Relaxed structures: amorphous SiO2/HfO2 with an oxide layer of 75% Nb and 25% V

Each slab has the added oxide between SiO2 below and HfO2 above. Learned potentials melted, quenched and relaxed it. DFT then relaxed only its middle, for up to 12 steps.

A slab (Hf24Nb6O116Si24V2), relaxed in r2SCAN:
172
Lattice="10.5 0 0 0 10.5 0 0 0 30" pbc="T T F"
O 7.79 6.24 5.329
O 10.41 6.859 5.32
O 4.939 6.402 5.381
O 6.233 4.165 5.554
O 9.533 4.225 5.66
O 2.525 7.428 5.704
O 0.733 9.463 5.691
O 2.498 0.951 5.87
Si 6.339 5.727 5.885
Si 9.263 5.832 5.912
O 10.414 1.648 5.976
O 7.831 2.153 5.951
Si 0.988 7.881 6.04
O 5.089 1.95 6.113
Si 1.001 0.464 6.317
Si 6.422 2.822 6.422
Si 9.294 2.764 6.385
Si 3.802 6.824 6.496
Si 3.625 1.691 6.781
O 2.949 3.075 7.268
O 3.467 5.588 7.53
O 6.349 5.993 7.491
O 9.305 6.053 7.536
O 4.55 7.909 7.462
O 0.857 7.606 7.642
O 0.977 0.293 7.923
O 1.061 4.887 7.879
O 3.947 0.714 8.015
O 9.174 3.035 8.009
O 6.599 3.22 8.009
O 7.126 8.416 7.966
Si 2.572 4.368 8.142
Si 5.906 7.375 8.197
Si 0.24 6.236 8.272
O 9.079 9.995 8.655
O 6.504 0.295 8.759
Si 7.905 3.385 8.986
Si 7.565 9.588 8.985
Si 4.974 0.614 9.235
Si 0.057 10.363 9.174
O 3.039 4.095 9.663
O 8.035 4.832 9.73
O 5.666 7.118 9.753
O 4.898 2.098 9.909
O 0.448 6.584 9.894
O 0.696 9.183 10.041
O 10.402 1.098 10.191
O 7.761 2.299 10.217
O 4.434 9.928 10.18
O 2.444 1.664 10.479
Si 3.583 2.824 10.514
O 7.375 9.002 10.508
O 2.812 7.811 10.674
Si 1.172 7.817 10.753
Si 6.41 7.786 11.029
Si 0.987 1.797 11.137
O 0.606 3.361 11.183
Si 7.938 5.189 11.329
Si 3.842 8.923 11.299
O 7.335 6.639 11.672
Si 7.274 2.426 11.761
O 3.872 3.263 12.035
O 7.047 4.016 11.994
O 9.383 5.127 12.01
O 5.185 8.268 11.975
O 5.953 1.696 12.334
Si 0.196 4.301 12.418
O 0.816 8.029 12.366
O 2.977 9.741 12.407
O 0.973 1.159 12.633
O 8.453 1.796 12.7
O 1.32 5.409 12.747
Si 4.808 2.53 13.16
Nb 1.422 9.793 13.519
O 10.473 3.378 13.735
Nb 9.738 1.61 14.025
O 10.091 10.221 13.988
O 3.974 1.591 14.137
O 5.498 3.645 14.1
O 3.736 6.107 14.165
Nb 0.97 6.595 14.188
O 9.651 6.581 14.547
O 6.701 6.077 14.695
O 1.702 8.284 14.771
O 2.049 0.146 15.085
Nb 4.894 5.183 15.057
O 1.492 5.581 15.579
O 9.129 1.907 15.701
Nb 8.039 6.867 15.692
Hf 3.11 1.794 15.912
O 3.605 3.81 16.044
O 8.724 8.705 15.959
O 1.363 2.549 16.377
O 6.481 8.001 16.453
O 3.85 8.203 16.562
Hf 2.155 9.224 16.823
O 5.051 5.835 16.883
O 0.516 7.994 17.14
O 0.174 0.077 17.155
Nb 1.994 4.572 17.201
O 8.187 5.849 17.169
O 3.332 0.416 17.334
V 9.768 9.117 17.285
V 5.204 7.582 17.405
Hf 10.164 2.369 17.535
O 0.263 4.325 17.717
O 2.728 5.981 18.154
O 8.629 3.278 18.628
O 2.807 3.523 18.72
O 5.272 8.818 18.745
O 2.393 8.919 18.814
O 9.031 8.939 18.78
Hf 7.546 5.034 19.034
O 5.834 6.459 19.045
O 5.846 3.916 19.106
Hf 3.868 10.403 19.342
O 5.282 1.206 19.388
O 0.252 1.89 19.354
Hf 4.173 5.092 19.381
O 8.124 6.455 20.2
O 0.477 6.778 20.188
O 2.601 0.926 20.382
Hf 2.105 2.752 20.505
Hf 2.038 7.827 20.532
Hf 6.072 2.467 20.593
Hf 9.225 2.623 20.562
O 3.828 6.62 20.623
Hf 5.749 7.92 20.562
Hf 9.356 7.976 20.584
O 7.713 1.395 20.707
O 3.957 3.766 20.994
O 7.627 3.974 20.964
O 4.146 9.194 21.026
O 0.45 3.746 21.108
O 7.43 8.901 21.06
O 0.534 9.147 21.103
O 2.258 2.68 22.692
O 5.756 2.679 22.691
O 9.257 2.679 22.693
O 2.255 7.929 22.693
O 5.757 7.93 22.695
O 9.257 7.93 22.695
O 2.26 5.205 22.885
O 5.756 5.204 22.888
O 9.258 5.203 22.891
O 2.258 10.455 22.887
O 5.76 10.454 22.887
O 9.257 10.454 22.892
Hf 0.509 4.091 23.176
Hf 4.008 4.09 23.176
Hf 7.506 4.091 23.176
Hf 0.508 9.34 23.179
Hf 4.007 9.342 23.177
Hf 7.507 9.34 23.181
Hf 2.259 1.427 24.275
Hf 5.758 1.425 24.275
Hf 9.257 1.426 24.276
Hf 2.259 6.675 24.275
Hf 5.757 6.675 24.277
Hf 9.258 6.675 24.277
O 0.508 2.717 24.646
O 4.007 2.719 24.648
O 7.503 2.717 24.647
O 0.508 7.965 24.649
O 4.004 7.969 24.647
O 0.508 0.278 24.702
O 4.009 0.279 24.701
O 7.507 0.278 24.706
O 0.511 5.525 24.701
O 4.008 5.528 24.704
O 7.506 5.529 24.701
O 7.507 7.968 24.652

A slab (Hf24Nb6O116Si24V2), relaxed in r2SCAN:
172
Lattice="10.5 0 0 0 10.5 0 0 0 30" pbc="T T F"
O 8.519 3.264 5.437
O 7.074 5.351 5.366
O 4.987 6.878 5.526
O 9.658 9.838 5.558
O 0.181 1.954 5.706
O 0.359 4.674 5.718
O 10.15 7.222 5.729
O 5.812 2.971 5.804
O 3.707 4.437 5.841
O 2.232 6.563 5.796
O 7.643 7.976 5.807
Si 7.146 3.866 6.035
Si 6.57 6.749 6.017
Si 9.993 3.36 6.129
Si 3.713 6.039 6.189
Si 9.18 8.419 6.234
Si 0.732 6.16 6.298
Si 0.029 0.477 6.357
O 3.584 1.677 6.449
Si 4.358 3.107 6.538
O 1.559 10.446 6.566
Si 2.772 0.63 7.408
O 6.54 6.491 7.605
O 9.819 3.483 7.74
O 7.267 3.893 7.659
O 9.779 0.637 7.802
O 3.912 6.239 7.793
O 0.684 6.24 7.928
O 9.44 8.628 7.853
O 3.672 9.899 8.009
O 4.418 3.445 8.108
O 2.139 1.494 8.636
Si 8.556 4.02 8.614
Si 5.299 6.483 8.617
O 8.817 5.601 8.937
Si 9.726 9.904 8.878
O 5.307 7.999 9.167
Si 10.325 6.125 9.302
Si 4.28 9.217 9.328
Si 4.395 3.96 9.619
O 5.3 5.324 9.742
O 0.53 10.217 9.786
O 8.461 9.969 9.86
O 8.37 3.203 10.022
Si 1.483 1.025 10.063
O 2.877 4.194 10.08
O 0.418 4.92 10.172
O 3.031 8.62 10.176
O 5.05 10.373 10.173
O 10.366 7.452 10.264
O 0.889 2.408 10.632
O 5.011 2.833 10.578
Si 1.479 3.921 10.816
O 2.401 0.413 11.257
Si 8.382 10.136 11.47
Si 8.339 2.816 11.613
Si 2.699 9.336 11.591
O 8.675 1.216 11.811
Si 5.369 10.279 11.761
Si 0.008 7.861 11.863
O 6.878 9.739 11.905
O 9.406 9.051 12.141
Si 5.351 2.747 12.154
O 1.472 8.518 12.24
O 6.903 3.146 12.286
O 1.579 4.259 12.388
O 4.146 9.379 12.397
O 9.309 3.788 12.507
O 5.217 1.176 12.568
O 10.357 6.502 12.745
O 4.329 3.666 12.982
Nb 0.094 4.709 13.535
O 2.669 5.575 14.29
O 0.526 2.783 14.392
Si 3.818 4.36 14.368
O 6.274 9.526 14.489
O 2.966 0.738 14.602
O 3.684 8.484 14.76
O 5.096 5.064 15.024
Nb 4.567 10.327 15.075
O 10.238 5.334 15.24
O 3.119 3.255 15.317
O 8.987 7.869 15.441
Nb 1.708 1.962 15.489
Nb 2.86 7.071 15.529
O 5.575 1.46 15.608
Nb 7.375 8.694 15.787
O 1.261 7.675 16.182
O 1.029 0.448 16.451
O 6.472 7.268 16.458
Hf 10.072 6.785 16.788
O 4.54 9.801 16.787
O 7.135 4.158 16.932
Hf 5.555 5.515 16.929
O 3.779 6.531 16.999
O 7.823 9.947 17.051
Nb 6.047 2.463 17.155
O 1.179 2.9 17.236
O 4.722 3.616 17.502
O 0.829 5.414 17.922
O 8.939 6.064 18.333
O 9.965 8.403 18.365
Hf 1.194 10.428 18.359
O 5.58 1.043 18.471
O 2.846 1.068 18.542
O 7.392 2.458 18.634
V 0.943 3.872 18.567
O 2.641 9.063 18.707
O 9.839 0.593 18.942
O 6.189 5.825 18.885
Hf 4.59 9.808 18.862
O 9.701 3.636 18.982
O 6.383 8.857 18.952
Hf 8.37 9.601 19.008
Hf 7.83 4.48 19.051
O 2.688 3.999 19.262
O 2.632 6.725 19.408
O 0.96 2.583 20.225
Hf 9.733 6.873 20.193
Hf 6.242 1.837 20.346
Hf 2.923 1.927 20.325
Hf 9.489 2.026 20.344
V 2.773 5.415 20.311
Hf 6.254 7.235 20.312
O 8.194 8.147 20.439
O 4.514 8.257 20.444
O 4.654 2.913 20.54
O 1.557 0.017 20.665
O 4.462 0.335 20.726
O 7.948 0.415 20.665
Hf 2.472 8.57 20.67
O 7.843 3.127 20.81
O 0.984 5.367 20.811
O 8.049 5.664 20.766
O 0.666 8.038 20.784
O 4.425 5.582 20.861
O 2.75 1.515 22.423
O 6.255 1.512 22.423
O 9.753 1.515 22.426
O 2.75 6.766 22.425
O 6.255 6.763 22.42
O 9.756 6.763 22.42
O 2.754 4.237 22.619
O 6.253 4.235 22.613
O 9.754 4.235 22.622
O 2.752 9.488 22.622
O 6.254 9.484 22.616
O 9.753 9.486 22.617
Hf 1.002 0.102 22.908
Hf 4.504 0.1 22.905
Hf 8.004 0.102 22.907
Hf 8.004 5.35 22.903
Hf 1.004 5.352 22.908
Hf 4.504 5.351 22.904
Hf 2.753 2.764 24.009
Hf 6.253 2.764 24.006
Hf 9.753 2.764 24.012
Hf 2.752 8.014 24.01
Hf 6.254 8.013 24.006
Hf 9.752 8.013 24.006
O 1.003 1.469 24.383
O 4.503 1.468 24.377
O 8.004 1.469 24.382
O 1.004 3.912 24.436
O 4.504 3.91 24.431
O 8 3.912 24.433
O 1.001 6.719 24.383
O 4.505 6.717 24.378
O 8.005 6.719 24.376
O 1 9.162 24.434
O 4.504 9.159 24.432
O 8.002 9.161 24.433

A slab (Hf24Nb6O116Si24V2), relaxed in r2SCAN:
172
Lattice="10.5 0 0 0 10.5 0 0 0 30" pbc="T T F"
O 1.726 0.815 5.385
O 8.563 4.352 5.439
O 8.873 7.211 5.518
O 9.904 9.843 5.506
O 4.494 1.259 5.584
O 7.326 1.817 5.709
O 9.898 2.016 5.743
O 2.766 3.223 5.766
Si 0.227 0.651 6.047
O 5.592 3.574 5.99
O 6.58 5.995 6.048
Si 2.967 1.622 6.077
Si 8.563 2.838 6.125
Si 8.208 5.837 6.095
Si 5.797 2.002 6.252
O 1.761 5.754 6.271
Si 9.53 8.482 6.334
Si 2.728 4.519 6.72
Si 5.654 4.928 6.856
O 0.451 7.987 6.888
O 4.114 5.325 6.981
Si 1.43 6.865 7.422
O 8.553 8.902 7.547
O 0.432 0.506 7.663
O 2.876 1.287 7.672
O 8.455 3.114 7.738
O 8.64 5.703 7.666
O 5.712 1.647 7.823
O 2.188 3.916 8.135
O 2.737 7.598 8.052
O 6.353 4.644 8.302
Si 7.969 4.474 8.512
Si 1.719 0.686 8.647
O 0.811 6.047 8.674
Si 8.082 9.222 9.045
O 6.681 10.021 8.965
O 2.453 9.849 9.174
Si 6.018 0.991 9.269
Si 1.563 4.777 9.342
Si 3.116 8.412 9.405
O 4.72 8.193 9.654
O 1.077 1.383 9.921
O 4.56 1.013 9.957
O 7.403 8.013 9.959
O 9.287 9.736 10.026
O 8.302 4.473 10.053
O 0.68 3.839 10.303
O 2.726 5.333 10.311
O 6.946 1.77 10.409
O 6.161 6.02 10.6
Si 5.938 7.615 10.576
O 2.396 7.863 10.753
Si 1.254 2.513 11.034
Si 7.347 5.121 11.204
Si 3.957 1.3 11.436
O 2.823 2.494 11.432
Si 2.263 6.41 11.422
Si 9.795 9.543 11.591
O 0.713 6.193 11.845
Si 6.581 2.381 11.903
O 6.47 3.972 11.878
O 0.835 9.793 11.886
O 3.42 10.432 11.977
O 9.375 8.082 12.131
O 8.46 5.72 12.199
O 5.526 7.879 12.157
O 5.17 1.801 12.388
O 0.334 2.329 12.366
O 9.06 0.158 12.543
Si 9.79 6.588 12.538
O 3.33 6.271 12.614
O 7.66 2.186 13.101
Si 4.448 7.31 13.254
Hf 2.19 9.756 13.357
Nb 9.438 1.741 13.481
O 3.61 8.502 13.902
O 10.04 6.283 14.103
O 2.456 0.875 14.507
O 4.979 6.336 14.459
O 0.894 8.741 14.603
O 3.899 3.266 14.787
O 9.394 3.506 14.838
O 10.073 1.111 15.105
Nb 3.802 5.093 15.317
O 2.08 5.843 15.341
O 5.105 0.54 15.395
V 3.733 1.575 15.401
O 7.326 5.62 15.369
Nb 8.993 5.39 15.531
Nb 0.992 7.412 15.854
O 9.784 6.942 16.526
O 6.975 9.253 16.488
Nb 9.627 2.388 16.579
V 5.537 9.847 16.782
O 3.289 1.543 16.978
O 4.098 4.877 17.03
O 4.48 8.538 17.037
O 8.247 1.446 17.142
O 1.882 8.086 17.239
O 9.214 4.33 17.259
O 0.077 2.176 18.146
O 5.439 0.129 18.383
Hf 3.508 7.979 18.782
O 10.276 9.823 18.846
O 5.085 2.985 18.855
O 2.389 6.218 18.89
O 4.879 6.412 18.905
O 7.67 6.41 18.893
O 2.534 2.983 18.982
O 10.109 6.416 19.033
O 7.811 9.838 19.041
O 2.777 9.976 19.037
Hf 3.777 1.311 19.126
Hf 8.982 1.004 19.188
O 8.06 3.032 19.192
Hf 3.832 4.658 19.196
Nb 8.838 4.867 19.215
Hf 9.058 8.189 19.331
O 5.134 8.406 20.242
O 10.362 4.41 20.318
Hf 1.171 2.834 20.419
Hf 6.372 2.943 20.41
Hf 1.122 6.38 20.419
Hf 6.224 6.548 20.389
Hf 1.192 9.899 20.354
Hf 6.31 10.007 20.383
O 10.46 1.19 20.582
O 5.164 1.196 20.664
O 5.229 4.699 20.703
O 2.426 8.071 20.736
O 7.712 1.169 20.849
O 10.446 8.193 20.751
O 2.478 1.202 20.856
O 2.421 4.668 20.9
O 7.727 4.828 20.858
O 7.676 8.13 20.885
O 1.302 2.929 22.521
O 6.551 2.929 22.527
O 1.3 6.43 22.523
O 6.549 6.431 22.528
O 1.299 9.928 22.522
O 6.548 9.93 22.528
O 3.83 2.93 22.721
O 9.079 2.93 22.725
O 3.828 6.429 22.721
O 9.077 6.433 22.725
O 3.827 9.93 22.722
O 9.076 9.931 22.725
Hf 2.716 1.18 23.005
Hf 7.965 1.181 23.013
Hf 2.717 4.678 23.006
Hf 7.967 4.681 23.011
Hf 2.715 8.179 23.006
Hf 7.963 8.181 23.015
Hf 0.054 2.93 24.109
Hf 5.302 2.928 24.111
Hf 0.053 6.43 24.109
Hf 5.3 6.428 24.112
Hf 0.052 9.929 24.109
Hf 5.299 9.929 24.112
O 1.347 1.181 24.477
O 4.155 1.181 24.535
O 6.596 1.179 24.485
O 9.407 1.181 24.538
O 1.348 4.678 24.477
O 4.156 4.68 24.536
O 6.597 4.679 24.482
O 9.409 4.682 24.537
O 1.348 8.18 24.48
O 4.155 8.18 24.534
O 6.595 8.18 24.487
O 9.408 8.182 24.538

A slab (Hf24Nb6O116Si24V2), relaxed in r2SCAN:
172
Lattice="10.5 0 0 0 10.5 0 0 0 30" pbc="T T F"
O 9.453 1.031 5.363
O 2.692 1.472 5.375
O 0.976 9.902 5.355
O 3.424 9.337 5.548
O 3.265 4.152 5.598
O 4.354 6.725 5.621
O 9.105 8.671 5.561
O 8.498 3.562 5.744
Si 9.963 10.041 5.874
O 0.69 3.065 5.993
O 5.934 4.643 6.033
Si 2.359 10.477 5.97
Si 2.338 2.895 6.125
O 8.193 6.123 6.088
Si 9.647 2.476 6.158
Si 4.397 5.188 6.236
Si 4.208 8.184 6.368
Si 7.524 4.675 6.473
O 5.645 8.907 6.646
Si 8.807 7.499 6.695
O 9.979 10.101 7.496
O 2.252 0.192 7.602
O 10.143 7.243 7.558
O 9.347 2.107 7.721
O 2.799 2.696 7.682
O 3.351 7.867 7.721
O 7.481 0.161 7.848
O 3.961 5.355 7.804
O 7.769 8.031 7.801
Si 6.704 9.219 7.831
O 7.533 4.379 8.059
Si 9.003 0.622 8.278
Si 2.952 1.328 8.546
Si 3.072 6.487 8.556
O 1.5 6.109 8.69
O 4.458 0.77 8.81
Si 0.146 6.901 9.045
O 5.82 9.087 9.148
Si 7.463 4.152 9.65
O 9.224 0.618 9.842
O 9.838 5.728 9.784
Si 5.068 10.258 9.934
O 2.195 1.406 9.956
O 6.472 2.96 10.099
O 8.876 3.497 10.133
O 3.528 6.506 10.119
O 0.133 8.13 10.133
O 1.043 3.684 10.406
O 7.062 5.521 10.412
Si 10.108 4.385 10.62
O 6.183 0.491 10.814
O 4.064 9.559 11.004
Si 1.588 2.328 11.128
O 5.938 7.778 11.343
Si 9.387 0.851 11.429
Si 6.593 1.933 11.361
O 8.472 7.474 11.475
Si 7.077 6.662 11.569
Si 9.83 8.317 11.574
Si 3.346 6.079 11.672
O 0.28 1.623 11.784
O 8.083 1.661 11.994
O 4.277 4.786 11.983
O 9.538 9.844 11.994
Si 4.744 8.546 12.101
O 2.771 2.621 12.201
O 9.901 4.657 12.217
O 1.869 5.665 12.199
O 5.488 2.464 12.414
O 3.694 7.397 12.553
Si 4.156 3.34 12.709
O 0.176 7.679 12.822
O 6.822 6.067 13.036
Nb 0.336 5.851 13.32
O 5.252 9.358 13.405
O 4.141 3.485 14.329
O 9.08 5.979 14.389
Hf 7.06 6.738 14.89
O 0.828 5.206 14.991
O 5.302 0.929 15.136
O 7.912 8.394 15.343
Nb 4.829 9.323 15.304
O 2.96 9.589 15.279
O 0.299 0.791 15.359
O 5.228 7.507 15.385
Nb 4.579 2.393 15.843
V 1.789 0.348 15.945
O 9.125 3.415 15.925
O 2.728 1.774 16.041
Nb 9.598 5.178 16.058
O 7.873 5.992 16.564
O 5.91 3.368 16.704
Hf 9.514 1.689 17.05
O 5.571 9.7 16.994
O 10.307 6.721 17.139
Hf 8.765 8.257 17.157
O 8.918 10.21 17.246
O 0.646 2.818 17.471
O 1.42 10.28 17.466
O 4.44 1.831 18.001
O 8.161 2.522 18.32
Hf 6.212 3.085 18.723
O 7.383 8.058 18.696
O 9.933 4.721 18.906
O 1.912 4.808 18.91
O 1.957 8.11 18.933
O 4.734 4.814 18.979
O 7.168 4.989 18.98
O 4.815 7.931 19.041
O 9.967 8.362 18.974
Hf 5.985 9.697 18.957
O 10.146 1.274 19.072
Hf 0.619 6.511 19.155
O 6.547 1.087 19.302
Nb 0.609 3.176 19.319
O 2.135 1.426 19.369
Hf 0.677 9.976 19.391
V 3.779 1.395 19.547
Nb 5.769 6.328 19.521
O 4.215 10.193 19.925
Hf 8.398 1.37 20.351
O 4.332 2.764 20.406
Hf 3.203 4.692 20.471
Hf 8.53 4.741 20.475
Hf 3.198 8.199 20.458
Hf 8.553 8.3 20.542
O 9.66 6.509 20.634
O 9.657 3.01 20.701
O 9.523 10.084 20.71
O 7.135 3.09 20.835
O 6.979 9.637 20.826
O 1.734 3.32 20.917
O 4.463 6.375 20.914
O 1.929 6.468 20.884
O 7.098 6.527 20.936
O 1.815 9.692 20.952
O 3.017 1.222 22.584
O 8.267 1.221 22.586
O 3.016 4.715 22.582
O 8.266 4.717 22.587
O 3.015 8.22 22.58
O 8.264 8.219 22.585
O 0.489 1.224 22.781
O 5.739 1.216 22.774
O 0.487 4.719 22.778
O 5.738 4.713 22.779
O 0.487 8.22 22.78
O 5.737 8.215 22.777
Hf 1.606 2.972 23.069
Hf 6.856 2.966 23.067
Hf 1.601 6.469 23.064
Hf 6.852 6.465 23.068
Hf 1.603 9.971 23.067
Hf 6.854 9.967 23.067
Hf 4.271 1.215 24.168
Hf 9.519 1.22 24.172
Hf 4.268 4.713 24.168
Hf 9.519 4.718 24.171
Hf 4.265 8.214 24.165
Hf 9.516 8.218 24.17
O 2.975 2.969 24.544
O 8.225 2.969 24.544
O 2.971 6.47 24.535
O 8.221 6.472 24.543
O 2.973 9.966 24.539
O 8.222 9.969 24.542
O 0.167 2.972 24.597
O 5.417 2.962 24.593
O 0.163 6.468 24.593
O 5.412 6.463 24.592
O 0.164 9.971 24.592
O 5.415 9.965 24.589

A slab (Hf24Nb6O116Si24V2), relaxed in r2SCAN:
172
Lattice="10.5 0 0 0 10.5 0 0 0 30" pbc="T T F"
O 9.097 1.572 5.281
O 8.231 4.339 5.369
O 7.171 6.848 5.371
O 8.261 9.441 5.426
O 0.413 10.182 5.67
Si 9.341 0.075 5.932
O 5.529 4.785 6.041
O 3.192 10.084 6.022
Si 8.939 3.014 6.073
Si 7.1 5.345 6.051
Si 7.196 8.347 6.059
O 5.653 8.899 6.076
O 5.599 0.946 6.255
O 2.897 3.779 6.494
O 10.487 3.394 6.583
Si 4.717 10.113 6.642
Si 1.708 10.411 6.654
O 1.726 1.472 7.092
O 7.702 2.66 7.096
Si 4.393 4.19 7.099
Si 1.526 3.075 7.157
Si 6.295 1.896 7.393
O 9.164 0.213 7.549
O 7.541 5.536 7.611
O 7.702 8.119 7.588
O 5.116 2.912 7.795
O 1.435 9.415 7.91
O 4.138 5.215 8.332
O 4.487 10.1 8.251
O 6.744 0.899 8.585
Si 7.386 6.855 8.555
O 1.603 3.578 8.691
Si 8.28 0.438 8.87
O 5.848 6.997 9.053
Si 1.472 9.407 9.542
Si 4.672 6.038 9.636
O 8.059 9.566 9.723
O 8.336 6.662 9.848
Si 4.309 10.257 9.817
O 8.76 1.543 9.966
O 0.977 7.933 9.981
O 4.12 1.323 10.131
O 0.631 0.136 10.2
O 3.386 6.833 10.187
O 2.943 9.509 10.188
Si 1.61 3.841 10.259
O 1.192 5.366 10.475
Si 1.87 6.803 10.731
O 5.489 9.583 10.654
O 0.529 2.82 10.853
O 5.293 5.272 10.936
O 3.037 3.517 10.99
Si 7.05 9.51 11.004
Si 0.711 1.294 11.371
Si 3.557 2.042 11.464
Si 8.257 6.89 11.459
Si 8.426 1.469 11.575
O 7.297 8.144 11.776
O 7.456 0.229 11.953
O 2.226 1.238 11.991
O 7.49 2.711 12.035
O 9.721 7.155 12.038
O 9.867 1.173 12.285
O 7.494 5.72 12.266
O 1.815 7.033 12.344
Si 5.897 5.475 12.444
O 4.786 2.004 12.504
Si 6.2 2.616 13.056
Si 0.406 7.311 13.12
O 5.08 6.643 13.277
O 5.782 4.153 13.36
O 0.51 8.775 13.773
O 6.712 1.738 14.312
O 0.128 6.215 14.284
O 1.152 1.051 14.482
O 3.067 8.734 14.757
Nb 4.225 7.299 14.867
Nb 1.369 9.861 15.133
O 9.97 10.396 15.678
O 3.447 5.917 15.759
V 9.728 6.334 15.811
O 5.554 7.895 16.023
O 8.685 5.083 16.069
O 8.844 7.837 16.061
Nb 6.989 1.664 16.213
Hf 0.33 1.839 16.316
O 8.866 2.438 16.423
O 6.373 3.373 16.405
O 1.297 3.495 16.389
O 5.295 0.65 16.473
O 2.128 0.649 16.606
O 0.945 8.948 16.912
O 7.796 10.431 16.998
O 0.31 6.351 17.056
Hf 2.891 4.476 17.18
Nb 9.28 9.397 17.155
O 3.586 2.626 17.407
O 6.712 5.899 17.541
Nb 3.843 0.83 17.6
Hf 7.793 4.048 17.739
V 6.103 7.416 17.687
O 3.28 9.439 18.083
O 10.367 0.607 18.187
O 7.207 2.076 18.353
O 4.396 4.685 18.544
O 7.299 8.346 18.508
O 1.697 5.031 18.66
O 4.79 7.447 18.724
O 9.53 4.599 18.83
O 9.939 8.444 18.807
Nb 1.577 9.42 18.801
Hf 0.108 6.491 19.147
O 2.147 0.862 19.346
O 4.909 0.866 19.301
O 1.891 7.697 19.508
O 7.128 4.464 19.659
Hf 6.955 1.155 20.108
Hf 10.27 1.054 20.181
O 8.582 10.32 20.197
Hf 5.15 4.494 20.291
O 8.818 6.606 20.376
Hf 2.053 4.309 20.474
Hf 7.906 8.425 20.459
O 8.695 2.397 20.57
Hf 4.016 7.631 20.625
O 3.555 3.03 20.676
Hf 8.82 4.452 20.718
Hf 3.517 0.954 20.789
O 3.411 5.761 20.833
O 0.66 9.891 20.817
O 0.73 2.762 20.938
O 3.491 9.511 20.941
O 6.261 9.579 20.935
O 5.976 2.633 21.034
O 0.555 5.689 20.954
O 5.813 6.415 20.981
O 2.136 0.924 22.569
O 7.388 0.932 22.576
O 2.138 4.428 22.57
O 7.388 4.422 22.576
O 2.138 7.926 22.574
O 7.387 7.926 22.575
O 4.86 0.927 22.765
O 10.109 0.926 22.765
O 4.86 4.425 22.768
O 10.11 4.428 22.767
O 4.861 7.926 22.769
O 10.109 7.927 22.768
Hf 0.725 2.677 23.051
Hf 5.978 2.676 23.061
Hf 0.726 6.177 23.056
Hf 5.975 6.175 23.058
Hf 0.725 9.677 23.055
Hf 5.975 9.678 23.056
Hf 3.388 0.925 24.154
Hf 8.641 0.926 24.159
Hf 3.388 4.424 24.157
Hf 8.641 4.425 24.16
Hf 3.389 7.925 24.158
Hf 8.64 7.926 24.159
O 2.095 2.677 24.524
O 7.346 2.679 24.538
O 2.095 6.177 24.532
O 7.346 6.178 24.531
O 2.095 9.68 24.529
O 7.345 9.68 24.529
O 4.536 2.674 24.583
O 9.789 2.675 24.58
O 4.536 6.175 24.583
O 9.787 6.176 24.582
O 4.535 9.676 24.58
O 9.787 9.676 24.582
